Relaxed structures from a DFT study of Mo(PhEt) adsorbed on Mo(110)

They can include metastable forms and reference structures, such as a clean host or a free molecule. Learned potentials proposed many of the starting structures, and made any amorphous part.

A slab (C8H10Mo65), relaxed in rev-vdW-DF2 with the first 32 atoms held:
83
Lattice="10.9074 0 0 -3.6358 10.2836 0 0 0 25" pbc="T T F"
Mo 0 0 6
Mo 2.727 0 6
Mo 5.454 0 6
Mo 8.181 0 6
Mo -0.909 2.571 6
Mo 1.818 2.571 6
Mo 4.545 2.571 6
Mo 7.272 2.571 6
Mo -1.818 5.142 6
Mo 0.909 5.142 6
Mo 3.636 5.142 6
Mo 6.363 5.142 6
Mo -2.727 7.713 6
Mo 0 7.713 6
Mo 2.727 7.713 6
Mo 5.454 7.713 6
Mo 0.909 1.285 8.226
Mo 3.636 1.285 8.226
Mo 6.363 1.285 8.226
Mo 9.089 1.285 8.226
Mo 0 3.856 8.226
Mo 2.727 3.856 8.226
Mo 5.454 3.856 8.226
Mo 8.181 3.856 8.226
Mo -0.909 6.427 8.226
Mo 1.818 6.427 8.226
Mo 4.545 6.427 8.226
Mo 7.272 6.427 8.226
Mo -1.818 8.998 8.226
Mo 0.909 8.998 8.226
Mo 3.636 8.998 8.226
Mo 6.363 8.998 8.226
Mo 4.529 2.585 10.449
Mo 7.239 2.559 10.437
Mo 6.378 5.129 10.441
Mo -1.812 5.174 10.448
Mo -2.713 7.745 10.445
Mo 4.55 10.279 10.449
Mo -0.003 0.009 10.463
Mo 2.722 0.001 10.459
Mo 5.437 0.002 10.476
Mo -0.898 2.569 10.451
Mo 1.824 2.562 10.46
Mo 0.922 5.136 10.479
Mo 3.659 5.145 10.472
Mo 0.007 7.716 10.458
Mo 2.725 7.711 10.457
Mo 5.446 7.713 10.476
Mo 9.115 1.224 12.63
Mo 0.895 1.317 12.616
Mo 6.414 1.256 12.589
Mo 8.246 3.765 12.607
Mo -0.01 3.854 12.634
Mo 1.771 6.456 12.61
Mo 4.512 6.472 12.621
Mo 7.244 6.461 12.643
Mo -1.833 8.98 12.57
Mo 0.903 8.969 12.604
Mo 3.621 8.996 12.614
Mo 6.335 9.031 12.628
Mo 3.651 1.314 12.685
Mo 2.682 3.899 12.737
Mo -0.951 6.398 12.654
Mo 5.459 3.901 12.762
Mo 7.389 4.865 14.464
C 5.179 2.105 14.576
C 2.721 2.226 14.802
C 4.071 4.325 14.826
C 3.911 1.409 14.86
H 6.08 1.508 14.857
C 5.315 3.556 14.896
C 2.773 3.68 14.911
H 1.785 1.756 15.143
H 4.115 5.356 15.198
H 1.061 9.732 15.28
H 1.961 4.202 15.424
H -0.683 9.905 15.555
C 3.921 0.137 15.678
H 5.997 3.802 15.758
C 4.194 0.402 17.165
H 5.176 0.88 17.307
H 3.428 1.067 17.591
H 0.554 9.746 17.737

A slab (C8H10Mo65), relaxed in rev-vdW-DF2 with the first 32 atoms held:
83
Lattice="10.9074 0 0 -3.6358 10.2836 0 0 0 25" pbc="T T F"
Mo 0 0 6
Mo 2.727 0 6
Mo 5.454 0 6
Mo 8.181 0 6
Mo -0.909 2.571 6
Mo 1.818 2.571 6
Mo 4.545 2.571 6
Mo 7.272 2.571 6
Mo -1.818 5.142 6
Mo 0.909 5.142 6
Mo 3.636 5.142 6
Mo 6.363 5.142 6
Mo -2.727 7.713 6
Mo 0 7.713 6
Mo 2.727 7.713 6
Mo 5.454 7.713 6
Mo 0.909 1.285 8.226
Mo 3.636 1.285 8.226
Mo 6.363 1.285 8.226
Mo 9.089 1.285 8.226
Mo 0 3.856 8.226
Mo 2.727 3.856 8.226
Mo 5.454 3.856 8.226
Mo 8.181 3.856 8.226
Mo -0.909 6.427 8.226
Mo 1.818 6.427 8.226
Mo 4.545 6.427 8.226
Mo 7.272 6.427 8.226
Mo -1.818 8.998 8.226
Mo 0.909 8.998 8.226
Mo 3.636 8.998 8.226
Mo 6.363 8.998 8.226
Mo 9.987 2.553 10.447
Mo 2.728 -0.001 10.455
Mo 5.448 0.007 10.466
Mo 8.183 0.002 10.467
Mo 1.814 2.568 10.462
Mo 4.54 2.575 10.461
Mo 7.265 2.574 10.466
Mo 0.903 5.136 10.453
Mo 3.639 5.147 10.463
Mo 6.361 5.144 10.454
Mo 9.087 5.136 10.46
Mo -2.722 7.709 10.461
Mo 0.005 7.72 10.464
Mo 2.739 7.731 10.45
Mo 5.462 7.709 10.466
Mo -3.631 10.279 10.465
Mo 0.92 1.262 12.594
Mo 3.627 1.297 12.61
Mo 6.37 1.282 12.606
Mo 9.094 1.288 12.593
Mo -0.012 3.847 12.633
Mo 5.423 3.857 12.609
Mo 8.156 3.857 12.594
Mo 4.597 6.41 12.622
Mo 7.285 6.424 12.611
Mo 1.862 6.487 12.604
Mo -1.811 8.978 12.611
Mo 0.875 9.04 12.624
Mo 3.633 8.999 12.586
Mo 6.355 9.005 12.605
Mo 2.726 3.855 12.676
Mo -0.914 6.434 12.671
Mo 0.965 5.254 14.507
H 8.596 3.793 15.32
H 8.04 6.262 15.605
H -0.052 2.587 15.891
H 2.41 2.984 16.118
C 0.314 3.592 16.11
C 1.714 3.813 16.246
C 8.808 4.333 16.269
C -0.624 4.645 16.309
H 6.823 5.188 16.317
C 7.867 5.521 16.405
C -0.122 5.954 16.517
C 2.19 5.106 16.566
H -0.808 6.794 16.608
H 3.262 5.286 16.652
C 1.279 6.182 16.657
H 1.646 7.194 16.821
H 8.602 3.594 17.065
H 7.983 6.029 17.375

A slab (C8H10Mo65), relaxed in rev-vdW-DF2 with the first 32 atoms held:
83
Lattice="10.9074 0 0 -3.6358 10.2836 0 0 0 25" pbc="T T F"
Mo 0 0 6
Mo 2.727 0 6
Mo 5.454 0 6
Mo 8.181 0 6
Mo -0.909 2.571 6
Mo 1.818 2.571 6
Mo 4.545 2.571 6
Mo 7.272 2.571 6
Mo -1.818 5.142 6
Mo 0.909 5.142 6
Mo 3.636 5.142 6
Mo 6.363 5.142 6
Mo -2.727 7.713 6
Mo 0 7.713 6
Mo 2.727 7.713 6
Mo 5.454 7.713 6
Mo 0.909 1.285 8.226
Mo 3.636 1.285 8.226
Mo 6.363 1.285 8.226
Mo 9.089 1.285 8.226
Mo 0 3.856 8.226
Mo 2.727 3.856 8.226
Mo 5.454 3.856 8.226
Mo 8.181 3.856 8.226
Mo -0.909 6.427 8.226
Mo 1.818 6.427 8.226
Mo 4.545 6.427 8.226
Mo 7.272 6.427 8.226
Mo -1.818 8.998 8.226
Mo 0.909 8.998 8.226
Mo 3.636 8.998 8.226
Mo 6.363 8.998 8.226
Mo 8.188 0.005 10.448
Mo 4.533 2.546 10.433
Mo 0.907 5.134 10.447
Mo -2.707 7.732 10.432
Mo 2.732 7.713 10.448
Mo 2.724 0.004 10.457
Mo 10.905 0.001 10.477
Mo -0.908 2.571 10.47
Mo 1.816 2.573 10.475
Mo 7.267 2.559 10.467
Mo 3.622 5.135 10.47
Mo -1.81 5.152 10.467
Mo 6.349 5.152 10.45
Mo 0.017 7.705 10.475
Mo 5.457 7.727 10.469
Mo 1.83 10.271 10.475
Mo 0.918 1.279 12.604
Mo 3.652 1.295 12.593
Mo 6.392 1.291 12.611
Mo 9.084 1.301 12.619
Mo 2.712 3.84 12.609
Mo -0.017 3.85 12.611
Mo -0.908 6.401 12.613
Mo -1.82 8.982 12.591
Mo 0.843 9.041 12.611
Mo 6.37 9.021 12.605
Mo 5.477 3.846 12.65
Mo 8.22 3.826 12.655
Mo 1.828 6.431 12.698
Mo 7.287 6.411 12.65
Mo 3.644 8.98 12.696
Mo 4.533 6.434 12.783
Mo 6.32 5.172 14.455
C 1.976 8.176 14.599
C 2.999 5.945 14.81
H 1.082 8.804 14.845
C 1.791 6.746 14.869
C 4.433 8.007 14.866
C 3.255 8.826 14.873
C 4.343 6.54 14.96
H 2.912 4.908 15.165
H 5.367 8.452 15.227
H -0.311 6.758 15.329
H 3.28 9.811 15.344
H 0.486 5.196 15.577
C 0.619 6.284 15.707
H 4.96 6.089 15.799
C 0.796 6.623 17.193
H 0.895 7.71 17.342
H 1.7 6.143 17.598
H -0.067 6.276 17.779
